Relaxed surfaces of Al8NC5 (R-3m)

Miller indices refer to the conventional cell with roughly a = 3.3 Å, c = 49.5 Å. A slab's termination, or an adsorbate's site, needn't be the most stable one. Unless it was free, the lattice is the bulk crystal's, which may come from another functional.

A (10-11) slab (32 Al, 20 C and 4 N atoms), relaxed in r2SCAN with the first 21 atoms held:
56
Lattice="3.3595 0 0 -1.6798 16.531 0 0 0 25.3498" pbc="T T F"
Al 1.68 15.817 10.888
C 1.68 13.91 11
Al 1.68 11.747 11.127
C 1.68 8.522 11.317
Al 1.68 5.297 11.506
C 1.68 3.133 11.633
Al 1.68 1.226 11.745
Al 0 7.595 12.343
C 0 5.68 12.455
Al 0 3.54 12.581
N 0 0.341 12.769
Al 1.68 13.674 12.957
C 1.68 11.534 13.083
Al 1.68 9.619 13.195
Al 0 15.987 13.792
C 0 14.081 13.904
Al 0 11.917 14.032
C 0 8.692 14.221
Al 0 5.467 14.411
C 0 3.304 14.538
Al 0 1.397 14.65
Al 1.68 12.928 7.204
C 1.68 11.013 7.276
Al 1.68 9.182 7.633
N 1.68 16.226 7.636
Al 0 15.465 7.701
C 0 13.562 7.917
Al 0 11.303 8.224
C 0 8.393 8.582
Al 0 1.123 8.69
Al 0 4.91 8.711
C 0 2.974 8.756
C 1.68 5.482 9.466
Al 1.68 7.415 9.454
Al 1.68 3.258 9.691
Al 0 13.448 9.985
N 1.68 0.184 10.209
C 0 11.37 10.201
Al 0 9.445 10.349
N 1.68 0.685 15.148
Al 1.68 7.727 15.187
C 1.68 5.807 15.312
Al 1.68 3.687 15.481
Al 0 14.123 15.935
C 0 11.631 16.045
Al 0 9.716 16.164
Al 1.68 12.274 16.752
C 1.68 14.203 16.883
C 1.68 8.655 17.008
Al 1.68 1.206 17.149
Al 1.68 5.715 17.274
C 1.68 3.219 17.466
Al 0 7.764 17.886
Al 1.68 15.846 17.889
Al 0 3.898 18.15
C 0 5.89 18.205

A (0001) slab (16 Al, 10 C and 2 N atoms), relaxed in RPBE with the first 15 atoms held:
28
Lattice="3.3993 0 0 0 5.8877 0 0 0 30.6642" pbc="T T F"
Al 0 5.651 5.761
N 1.7 0.721 6.764
N 0 4.027 6.965
Al 0 2.061 7.564
Al 1.7 4.805 7.697
C 0 1.963 9.585
C 1.7 4.906 9.585
Al 1.7 0.981 9.931
Al 0 3.925 9.931
Al 0 1.963 11.787
Al 1.7 4.906 11.787
C 1.7 0.981 12.11
C 0 3.925 12.11
Al 1.7 0.981 14.053
Al 0 3.925 14.053
C 0 1.956 15.088
C 1.7 4.913 15.093
Al 1.7 2.958 16.034
Al 0 5.871 16.098
C 1.7 2.953 17.966
C 0 0 18.077
Al 0 1.962 18.253
Al 1.7 4.916 18.401
Al 1.7 2.836 20.031
Al 0 0.112 20.384
C 0 2.061 20.561
C 1.7 4.792 20.684
Al 0 3.738 21.806

A (0001) slab with Cl added as an adsorbate (32 Al, 20 C, 1 Cl and 4 N atoms), relaxed in RPBE with the first 30 atoms held:
57
Lattice="3.3993 5.8877 0 -3.3993 5.8877 0 0 0 30.6642" pbc="T T F"
Al 0 5.651 5.761
Al 0 11.538 5.761
N -1.7 6.609 6.764
N 1.7 6.609 6.764
N 0 4.027 6.965
N 0 9.914 6.965
Al 0 2.061 7.564
Al 0 7.949 7.564
Al -1.7 4.805 7.697
Al 1.7 4.805 7.697
C 0 1.963 9.585
C -1.7 4.906 9.585
C 1.7 4.906 9.585
C 0 7.85 9.585
Al 0 3.925 9.931
Al -1.7 6.869 9.931
Al 1.7 6.869 9.931
Al 0 9.813 9.931
Al 0 1.963 11.787
Al -1.7 4.906 11.787
Al 1.7 4.906 11.787
Al 0 7.85 11.787
C 0 3.925 12.11
C -1.7 6.869 12.11
C 1.7 6.869 12.11
C 0 9.813 12.11
Al 0 3.925 14.053
Al -1.7 6.869 14.053
Al 1.7 6.869 14.053
Al 0 9.813 14.053
C 0 1.955 15.094
C -1.699 4.916 15.101
C 1.699 4.916 15.101
C 0 7.842 15.095
Al -1.702 2.959 16.023
Al 1.702 2.959 16.023
Al 0 5.872 16.1
Al 0 11.756 16.092
C -1.698 2.956 17.955
C 1.698 2.956 17.955
C 0 0.003 18.082
C 0 5.889 18.091
Al 0 1.968 18.213
Al 0 7.857 18.25
Al -1.7 4.913 18.39
Al 1.7 4.913 18.39
Al -1.702 8.713 20.009
Al 1.702 8.713 20.009
Al 0 0.133 20.358
Al 0 6.023 20.367
C 0 7.967 20.546
C 0 2.074 20.564
C -1.709 4.781 20.7
C 1.709 4.781 20.7
Al 0 3.786 21.729
Al 0 9.665 21.722
Cl -0.001 9.651 23.852

A (0001) slab (32 Al, 20 C and 4 N atoms), relaxed in RPBE with the first 30 atoms held:
56
Lattice="3.3993 5.8877 0 -3.3993 5.8877 0 0 0 30.6642" pbc="T T F"
Al 0 5.651 5.761
Al 0 11.538 5.761
N -1.7 6.609 6.764
N 1.7 6.609 6.764
N 0 4.027 6.965
N 0 9.914 6.965
Al 0 2.061 7.564
Al 0 7.949 7.564
Al -1.7 4.805 7.697
Al 1.7 4.805 7.697
C 0 1.963 9.585
C -1.7 4.906 9.585
C 1.7 4.906 9.585
C 0 7.85 9.585
Al 0 3.925 9.931
Al -1.7 6.869 9.931
Al 1.7 6.869 9.931
Al 0 9.813 9.931
Al 0 1.963 11.787
Al -1.7 4.906 11.787
Al 1.7 4.906 11.787
Al 0 7.85 11.787
C 0 3.925 12.11
C -1.7 6.869 12.11
C 1.7 6.869 12.11
C 0 9.813 12.11
Al 0 3.925 14.053
Al -1.7 6.869 14.053
Al 1.7 6.869 14.053
Al 0 9.813 14.053
C 0 1.956 15.088
C -1.7 4.914 15.092
C 1.7 4.914 15.092
C 0 7.844 15.087
Al -1.7 2.958 16.034
Al 1.7 2.958 16.034
Al 0 5.871 16.098
Al 0 11.759 16.097
C -1.701 2.954 17.966
C 1.701 2.954 17.966
C 0 0.002 18.076
C 0 5.887 18.078
Al 0 1.964 18.25
Al 0 7.849 18.254
Al -1.7 4.917 18.398
Al 1.7 4.917 18.398
Al -1.701 8.725 20.031
Al 1.701 8.725 20.031
Al 0 0.116 20.378
Al 0 5.996 20.392
C 0 2.062 20.56
C 0 7.949 20.563
C -1.705 4.792 20.684
C 1.705 4.792 20.684
Al 0 3.726 21.823
Al 0 9.637 21.788
